Relaxed surfaces of Bi2Tc2O7 (Fd-3m)

Miller indices refer to the conventional cell with roughly a = 10.4 Å. A slab's termination, or an adsorbate's site, needn't be the most stable one. Unless it was free, the lattice is the bulk crystal's, which may come from another functional.

A (111) slab (16 Bi, 56 O and 16 Tc atoms), relaxed in r2SCAN+rVV10:
88
Lattice="7.3607 0 0 0 12.7552 0 0 0 26.4828" pbc="T T F"
Bi 4.182 6.617 7.472
Bi 2.001 9.378 7.453
Bi 6.17 3.302 7.569
O 4.459 4.531 7.633
O 0.215 10.177 7.885
O 1.919 7.354 8.13
O 5.282 0.927 8.247
O 3.743 11.018 8.243
O 2.198 0.902 8.255
O 0.153 4.625 8.332
O 5.964 7.256 8.291
Tc 3.731 0.052 8.571
O 5.936 2.996 9.717
O 3.836 6.73 9.697
O 2.336 9.409 9.663
O 5.234 9.411 9.938
O 0.07 0.559 9.97
O 1.569 2.943 10.04
Bi 7.291 10.478 10.005
Bi 3.479 4.163 10.071
Tc 1.988 7.447 10.132
Tc 5.683 7.49 10.177
Tc 1.913 1.029 10.275
Tc 5.601 1.036 10.266
Tc 0.132 4.281 10.253
Tc 3.8 10.717 10.268
O 1.607 5.542 10.538
O 0.156 8.175 10.524
O 6.066 5.592 10.74
O 3.764 1.775 10.809
O 2.2 11.842 10.789
O 5.292 11.903 10.805
O 2.349 7.717 12.066
O 1.609 1.202 12.247
O 5.941 1.387 12.18
O 0.053 3.872 12.25
O 3.779 4.342 12.183
O 5.315 7.585 12.211
O 3.771 10.225 12.187
O 0.089 10.513 12.494
Bi 5.603 5.419 12.961
Bi 1.885 11.81 13.132
Bi 3.936 2.117 13.19
Bi 0.256 8.481 13.249
Tc 3.775 8.454 13.184
Tc 0.094 2.144 13.256
Bi 5.566 11.544 13.308
Bi 1.923 5.179 13.479
O 3.769 0.085 13.947
O 1.635 3.013 14.23
O 3.733 6.726 14.191
O 5.29 9.397 14.193
O 0.091 0.374 14.254
O 0.098 6.256 14.258
O 2.261 9.211 14.26
O 6.03 2.882 14.375
O 0.083 8.823 15.632
O 1.612 11.45 15.636
O 2.385 5.007 15.701
O 5.88 11.512 15.651
O 3.837 2.423 15.917
O 5.287 5.056 15.903
Tc 3.813 6.317 16.188
Tc 1.921 9.563 16.174
Tc 5.593 9.569 16.165
Tc 0.12 12.636 16.172
Tc 2.003 3.109 16.264
Tc 5.668 3.152 16.309
Bi 3.611 0.12 16.435
Bi 7.159 6.436 16.369
O 5.249 7.655 16.401
O 1.554 1.188 16.502
O 3.75 10.039 16.47
O 0.156 3.868 16.744
O 2.256 7.603 16.724
O 6.016 1.189 16.777
Tc 0.05 10.546 17.87
O 3.834 5.974 18.108
O 2.284 3.342 18.15
O 1.602 9.672 18.194
O 5.879 9.695 18.186
O 0.062 12.335 18.198
O 5.598 3.245 18.311
O 3.896 0.42 18.556
O 0.781 6.067 18.809
Bi 2.491 7.297 18.871
Bi 5.681 1.22 18.987
Bi 0.502 3.981 18.968

A (111) slab (16 Bi, 56 O and 16 Tc atoms), relaxed in r2SCAN+rVV10 with the first 36 atoms held:
88
Lattice="7.3607 0 0 0 12.7552 0 0 0 25.0699" pbc="T T F"
O 0 0.404 10.848
O 5.817 3.025 10.81
O 3.68 6.781 10.848
O 2.137 9.403 10.81
O 1.433 2.962 10.9
O 5.114 9.339 10.9
Tc 1.84 1.075 11.314
Tc 5.52 1.067 11.325
Tc 0.006 4.26 11.319
Bi 3.736 4.26 11.319
Tc 1.84 7.445 11.325
Tc 5.52 7.452 11.314
Bi 0.055 10.638 11.319
Tc 3.687 10.638 11.319
O 1.433 5.558 11.739
O 5.114 11.936 11.739
O 3.68 1.738 11.791
O 5.817 5.495 11.828
O 0 8.116 11.791
O 2.137 11.872 11.828
O 5.927 1.307 13.241
O 2.247 7.685 13.241
O 1.543 1.244 13.331
O 0 3.865 13.294
O 5.224 7.622 13.331
O 3.68 10.243 13.294
O 3.68 4.262 13.574
O 0 10.639 13.574
Bi 3.625 2.136 14.325
Tc 7.354 2.136 14.325
Bi 5.52 5.357 14.28
Tc 3.674 8.514 14.325
Bi 7.305 8.514 14.325
Bi 1.84 11.735 14.28
Bi 1.84 5.293 14.37
Bi 5.52 11.671 14.37
O 5.99 5.588 7.248
O 2.31 11.966 7.248
O 3.784 1.664 7.38
O 1.576 5.497 7.41
O 0.104 8.041 7.38
O 5.256 11.875 7.41
O 7.154 2.109 7.569
O 3.474 8.487 7.569
Tc 7.247 6.369 8.197
Tc 3.567 12.746 8.197
Bi 7.2 0.059 8.339
Bi 5.323 2.944 8.299
Bi 1.59 3.442 8.258
Bi 3.52 6.437 8.339
Bi 1.643 9.322 8.299
Bi 5.27 9.819 8.258
O 3.466 4.222 9.164
O 7.146 10.599 9.164
O 5.245 0.906 9.356
O 0.107 4.726 9.388
O 1.565 7.283 9.356
O 3.787 11.104 9.388
O 2.262 0.751 9.46
O 5.942 7.128 9.46
O 1.609 3.069 15.201
O 5.29 9.447 15.201
O 0.022 0.35 15.317
O 5.85 3.014 15.347
O 3.702 6.727 15.317
O 2.169 9.392 15.347
O 3.658 0.017 15.457
O 7.338 6.394 15.457
O 2.159 5.2 16.888
O 5.839 11.577 16.888
O 3.728 2.49 17.005
O 0.048 8.868 17.005
O 5.058 5.063 17.061
O 1.377 11.441 17.061
Tc 0.061 0.083 17.216
Tc 5.615 3.225 17.224
Tc 3.742 6.46 17.216
Tc 1.935 9.602 17.224
Tc 1.838 3.206 17.371
Tc 5.518 9.584 17.371
Bi 3.915 0.181 17.531
Bi 0.235 6.559 17.531
O 1.448 1.325 17.675
O 5.918 1.3 17.706
O 0.017 3.812 17.688
O 2.238 7.678 17.706
O 5.128 7.702 17.675
O 3.697 10.19 17.688

A (110) slab (16 Bi, 56 O and 16 Tc atoms, net moment 4 μB), relaxed in r2SCAN+rVV10:
88
Lattice="7.3607 0 0 0 10.4171 0 0 0 29.1813" pbc="T T F"
Bi 3.598 0.411 6.96
O 5.167 3.862 7.503
O 1.95 1.467 7.583
O 2.086 4.105 7.644
O 5.363 1.169 7.782
Tc 3.692 4.456 8.305
O 3.341 9.468 8.538
O 7.335 3.047 8.988
Tc 5.477 2.598 9.063
Tc 1.84 2.675 9.076
O 3.782 6.101 9.095
O 7.223 6.679 9.144
O 0.02 9.427 9.133
Bi 1.681 7.967 9.271
Bi 5.618 8.028 9.319
O 3.653 1.97 9.596
O 1.499 1.241 10.511
O 5.874 1.285 10.604
Bi 3.583 0.132 10.679
O 2.063 3.933 10.699
O 5.325 3.927 10.708
Tc 3.673 5.162 10.884
Bi 7.244 5.256 10.913
Tc 0.012 10.399 10.894
O 2.277 6.542 11.237
O 5.186 6.515 11.211
O 1.499 9.052 11.247
O 5.888 9.052 11.255
O 3.674 1.216 12.601
O 7.332 0.767 12.739
Bi 5.624 2.448 12.659
Bi 1.935 2.718 12.711
O 3.619 4.419 12.73
O 0.004 6.941 12.656
O 0.001 3.889 12.789
Tc 1.853 7.721 12.776
Tc 5.53 7.758 12.802
O 3.681 8.499 12.91
O 5.132 6.451 14.21
O 5.97 9.063 14.179
O 2.108 6.42 14.259
O 1.521 9.073 14.263
Bi 3.602 10.278 14.469
Tc 3.686 5.184 14.592
Tc 7.355 10.392 14.589
Bi 0.079 5.07 14.712
O 1.572 1.211 14.923
O 2.159 3.864 14.918
O 5.909 1.242 14.971
O 5.071 3.855 15.003
O 7.36 3.291 16.272
Tc 1.828 2.513 16.406
Tc 5.511 2.549 16.379
O 3.709 5.976 16.443
O 3.679 9.097 16.393
O 3.676 1.732 16.525
Bi 5.417 7.657 16.522
Bi 1.746 7.926 16.471
O 0.061 9.628 16.451
O 0.006 6.424 16.58
O 1.404 1.334 17.944
O 2.181 3.843 17.934
O 5.153 3.843 17.926
O 5.855 1.307 17.971
Bi 3.797 0.047 18.268
Tc 3.668 5.191 18.287
Tc 0.007 10.371 18.297
Bi 0.098 5.34 18.502
O 1.618 9.141 18.482
O 5.716 9.136 18.473
O 5.167 6.493 18.578
O 2.181 6.45 18.67
O 0.028 7.178 19.586
Bi 1.999 2.759 19.91
Bi 5.423 2.819 19.862
O 3.818 1.471 20.038
O 3.66 4.218 20.048
O 7.259 0.892 20.087
Tc 5.564 7.806 20.118
Tc 1.84 7.884 20.106
O 3.706 8.255 20.194
O 0.339 4.26 20.644
Tc 7.349 9.665 20.876
O 5.678 6.378 21.399
O 1.594 9.314 21.537
O 1.73 6.676 21.598
O 5.874 9.071 21.678
Bi 0.083 5.62 22.222

A (100) slab (8 Bi, 28 O and 8 Tc atoms), relaxed in r2SCAN+rVV10 with the first 18 atoms held:
44
Lattice="7.3607 0 0 0 7.3607 0 0 0 24.8771" pbc="T T F"
O 5.52 3.68 10.651
O 5.52 0 11.136
O 3.384 2.137 11.136
O 0.407 2.247 11.136
O 3.274 5.114 11.136
O 0.297 5.224 11.136
O 1.84 0 11.621
Tc 1.834 1.84 12.439
Bi 5.465 1.84 12.439
Tc 1.847 5.52 12.439
Bi 5.576 5.52 12.439
O 1.84 3.68 13.256
O 0.407 1.433 13.741
O 3.384 1.543 13.741
O 5.52 3.68 13.741
O 0.297 5.817 13.741
O 3.274 5.927 13.741
O 5.52 0 14.226
O 5.433 6.835 6.425
Bi 1.839 2.224 7.548
Tc 5.579 5.805 7.733
O 7.045 4.944 8.286
O 1.819 0.279 8.363
O 4.111 5.034 8.478
O 3.821 2.107 8.588
O 7.192 2.139 8.584
O 1.848 3.656 9.17
Bi 0.002 0.168 9.704
Bi 3.558 0.171 9.8
Tc 0.005 3.665 9.883
Tc 3.698 3.668 9.857
Tc 3.675 7.346 14.995
Tc 7.343 7.348 15.02
Bi 0.12 3.852 15.08
Bi 3.677 3.849 15.171
O 1.832 7.337 15.707
O 3.849 5.82 16.293
O 7.219 5.786 16.289
O 6.93 1.35 16.401
O 1.861 3.96 16.514
O 3.996 1.266 16.59
Tc 5.463 2.124 17.144
Bi 1.841 5.904 17.329
O 5.61 3.148 18.457

A (211) slab (24 Bi, 84 O and 24 Tc atoms), relaxed in r2SCAN+rVV10 with the first 50 atoms held:
132
Lattice="7.3607 0 0 0 18.0342 0 0 0 27.2152" pbc="T T F"
Bi 0.055 6.022 11.482
Tc 3.687 6.022 11.482
O 3.68 12.784 11.482
Bi 3.625 15.039 11.482
Tc 7.354 15.039 11.482
O 3.68 17.293 11.482
O 0 8.556 11.878
O 0 13.065 11.878
O 2.247 2.597 12.31
O 5.114 7.106 12.31
O 5.224 2.507 12.373
O 2.137 7.016 12.373
Bi 5.52 0.056 12.513
Tc 1.84 9.033 12.541
Tc 5.52 9.023 12.548
Bi 1.84 18 12.577
O 5.817 11.04 12.716
O 1.543 15.549 12.716
O 1.433 10.95 12.78
O 5.927 15.459 12.78
O 3.68 4.991 13.212
O 3.68 9.5 13.212
O 0 0.763 13.608
Tc 3.674 3.017 13.608
Bi 7.305 3.017 13.608
O 0 5.272 13.608
Tc 0.006 12.034 13.608
Bi 3.736 12.034 13.608
O 3.68 1.043 14.004
O 3.68 14.569 14.004
O 5.927 8.61 14.436
O 1.433 13.119 14.436
O 1.543 8.52 14.499
O 5.817 13.029 14.499
Bi 1.84 6.069 14.639
Bi 5.52 5.979 14.703
Tc 1.84 15.036 14.674
Tc 5.52 15.046 14.667
O 5.224 3.527 14.842
O 2.137 17.053 14.842
O 2.247 3.437 14.906
O 5.114 16.963 14.906
O 0 11.004 15.338
O 0 15.513 15.338
Bi 0.055 0.013 15.733
Tc 3.687 0.013 15.733
O 3.68 6.776 15.733
Bi 3.625 9.03 15.733
Tc 7.354 9.03 15.733
O 3.68 11.285 15.733
Bi 7.324 12.579 7.215
Bi 5.888 6.76 7.348
O 4.107 5.819 7.362
O 7.272 1.024 7.634
O 7.348 14.865 7.607
O 5.311 8.642 8.095
O 5.485 13.155 8.136
O 2.214 8.431 8.15
O 1.809 13.129 8.185
Bi 2.321 6.242 8.357
Tc 7.349 2.568 8.531
O 1.559 3.45 8.483
O 5.851 3.544 8.499
Tc 1.745 15.119 8.499
Tc 5.571 15.144 8.484
O 1.43 17 8.695
O 5.768 17.072 8.683
O 7.333 11.178 8.843
O 3.661 15.378 8.893
O 3.681 11.046 9.125
O 7.014 6.667 9.179
Tc 3.661 9.056 9.333
Tc 0.004 0.06 9.403
Bi 3.744 0.234 9.42
Bi 7.235 8.942 9.485
O 3.694 2.45 9.949
O 3.613 7.121 9.857
Bi 1.917 11.911 10.188
Bi 5.443 11.95 10.216
O 1.57 0.997 10.33
O 5.765 0.988 10.337
O 1.583 14.584 10.316
O 5.848 14.62 10.262
Tc 1.821 2.999 10.443
Tc 5.543 3.052 10.459
O 2.152 5.019 10.582
O 5.266 9.505 10.58
O 2.241 9.486 10.655
O 5.075 4.855 10.799
O 7.346 17.033 11.097
O 0.016 3.561 11.219
O 7.349 7.061 16.063
O 7.357 2.503 16.187
O 2.139 0.989 16.628
O 5.152 1.042 16.628
O 2.301 14.568 16.577
Bi 5.71 12.081 16.668
O 5.22 14.554 16.652
Tc 1.818 3.019 16.805
Tc 5.545 3.028 16.8
Bi 1.881 12.251 16.819
O 1.483 4.991 16.946
O 5.882 4.994 16.868
O 5.848 9.525 16.947
O 1.542 9.582 16.963
O 3.684 3.538 17.36
O 3.694 17.217 17.552
O 0.003 17.353 17.799
Tc 7.344 5.895 17.914
Bi 3.59 6.168 17.875
O 0.016 12.801 17.854
Bi 7.104 15.07 17.905
Tc 3.661 15.218 18.019
O 3.63 8.49 18.241
O 1.517 7.098 18.331
O 5.758 7.074 18.334
O 1.721 2.596 18.714
O 5.638 2.569 18.702
Tc 5.553 8.943 18.725
Bi 5.431 0.142 18.811
Tc 1.713 8.991 18.781
O 3.651 13.473 18.813
Bi 1.91 -0.001 18.868
O 5.27 15.801 19.009
O 2.199 15.85 19.081
O 5.018 10.814 19.17
O 7.301 9.175 19.281
Tc 3.481 11.726 19.335
O 7.311 5.108 19.368
Bi 3.651 3.057 19.572
O 3.682 0.986 19.929
O 2.171 10.585 19.861
